Relaxed surfaces of CsVTeO5 (P21/c)

Miller indices refer to the conventional cell with roughly a = 6.9 Å, b = 12.1 Å, c = 7.2 Å, beta = 110.0°. A slab's termination, or an adsorbate's site, needn't be the most stable one. Unless it was free, the lattice is the bulk crystal's, which may come from another functional.

A (21-3) slab (20 Cs, 100 O, 20 Te and 20 V atoms), relaxed in r2SCAN+rVV10 with the first 66 atoms held:
160
Lattice="14.5006 0 0 3.2211 17.8221 0 0 0 28.9812" pbc="T T F"
V 6.132 2.497 12.308
V 11.708 11.365 12.3
Te 9.113 5.304 12.442
O 4.749 8.719 12.584
O 9.972 14.729 12.569
O 14.718 16.596 12.563
Te 11.838 14.92 12.686
V 12.386 3.902 12.8
O 5.261 11.497 12.819
O 10.026 6.871 12.932
O 4.558 3.16 13.017
Cs 12.875 7.902 12.963
O 12.036 12.972 13.025
Cs 9.863 1.168 13.066
O 10.638 4.195 13.072
O 2.1 9.896 13.326
O 6.101 17.788 13.312
O 7.252 2.411 13.483
O 11.252 10.303 13.469
Cs 0.268 1.209 13.728
O 17.215 16.004 13.723
O 1.316 7.227 13.769
Cs 14.978 12.297 13.832
O 8.794 17.039 13.778
O 3.326 13.328 13.862
O 8.091 8.702 13.976
V 15.467 16.297 13.995
Te 1.514 5.279 14.109
O 13.135 3.603 14.231
O 3.38 5.47 14.226
O 8.604 11.48 14.21
Te 4.24 14.895 14.353
V 1.644 8.834 14.495
V 7.22 17.702 14.486
Te 4.625 11.641 14.629
O 7.009 5.111 14.75
O 2.263 3.244 14.756
O 14.761 15.056 14.771
Te 4.129 3.435 14.872
O 12.053 0.012 15.005
V 7.898 10.239 14.986
O 5.538 13.208 15.119
Cs 8.386 14.239 15.149
O 4.327 1.487 15.212
O 14.57 9.497 15.203
Cs 5.375 7.505 15.253
O 6.15 10.532 15.258
O 12.892 6.302 15.499
O 12.112 16.233 15.513
O 2.763 8.748 15.669
O 6.764 16.64 15.655
O 9.506 4.519 15.909
Cs 10.281 7.546 15.915
Cs 7.269 0.812 16.018
O 10.118 1.843 16.049
O 1.085 5.554 15.964
O 11.329 13.564 15.956
V 7.758 4.812 16.182
O 3.603 15.039 16.162
Te 11.527 11.616 16.296
O 8.647 9.94 16.418
O 13.392 11.807 16.412
O 4.115 17.817 16.397
Te 11.031 3.41 16.539
V 14.012 6.217 16.673
V 11.657 15.171 16.681
O 9.228 3.721 8.229
O 14.919 5.109 8.946
O 2.022 7.64 8.864
O 3.688 16.502 8.893
Cs 12.376 6.318 9.24
O 14.539 15.103 9.156
Cs 12.747 17.485 9.187
O 3.071 4.831 9.301
O 11.717 3.291 9.357
V 1.797 5.848 9.431
O 13.735 12.396 9.397
O 12.42 0.562 9.52
O 5.63 14.282 9.607
V 9.926 3.571 9.662
Te 13.821 10.499 9.778
O 15.691 10.496 9.893
V 5.148 15.821 9.889
Te 13.193 2.203 9.997
O 6.442 16.817 10.016
V 13.937 14.01 10.202
Cs 2.966 1.872 10.397
O 4.679 10.193 10.396
Te 17.048 16.837 10.412
O 9.316 2.281 10.459
O 14.329 8.43 10.488
O 9.756 5.152 10.646
Te 1.714 8.441 10.586
Cs 3.176 12.726 10.585
O 12.331 14.682 10.847
O 14.593 0.665 10.883
O 1.705 6.452 11.125
O 10.605 11.381 11.106
O 6.602 3.578 11.196
Cs 7.945 12.746 11.176
O 4.087 15.837 11.344
Cs 4.96 5.986 11.369
O 14.997 13.832 11.422
O 5.783 0.88 11.544
O 7.222 9.678 11.526
O 13.315 10.748 11.608
O 7.767 6.967 11.724
O 12.576 2.353 11.809
V 5.452 9.956 11.807
Te 9.243 16.805 11.928
O 13.121 5.109 11.982
O 11.103 16.977 12.004
Te 8.686 8.527 12.171
Te 11.458 0.187 16.81
O 7.023 3.606 16.999
O 12.262 9.559 16.977
Te 14.121 9.731 17.053
O 7.568 6.361 17.172
V 3.413 16.58 17.175
O 12.377 1.747 17.257
O 14.361 7.834 17.437
O 10.05 15.789 17.373
O 16.143 16.858 17.455
Cs 0.683 2.728 17.613
O 4.778 10.7 17.637
O 8.368 12.704 17.559
O 13.541 5.136 17.786
Cs 15.419 13.79 17.805
O 3.937 2.262 17.857
O 12.76 15.156 17.875
O 5.551 8.049 18.098
O 11.034 11.855 18.134
O 10.388 3.562 18.335
Te 3.928 0.273 18.394
Cs 5.688 13.81 18.396
O 5.814 0.284 18.492
O 10.828 6.432 18.521
Cs 2.678 6.842 18.584
Te 6.316 9.7 18.569
O 4.185 16.343 18.585
V 9.428 12.526 18.779
Te 6.951 6.511 18.984
O 2.423 9.718 18.965
V 3.716 10.715 19.092
O 7.673 16.04 19.088
Te 9.544 16.038 19.203
V 10.218 5.143 19.319
O 3.233 12.254 19.373
O 7.724 8.152 19.461
V 3.845 2.865 19.551
O 8.426 5.423 19.625
O 9.63 14.14 19.584
Cs 7.767 2.395 19.74
O 2.572 3.882 19.681
Cs 10.617 9.051 19.792
O 8.826 11.434 19.825
O 5.224 3.603 20.037
O 3.619 1.072 20.117
O 5.176 10.034 20.088
O 10.916 4.993 20.752
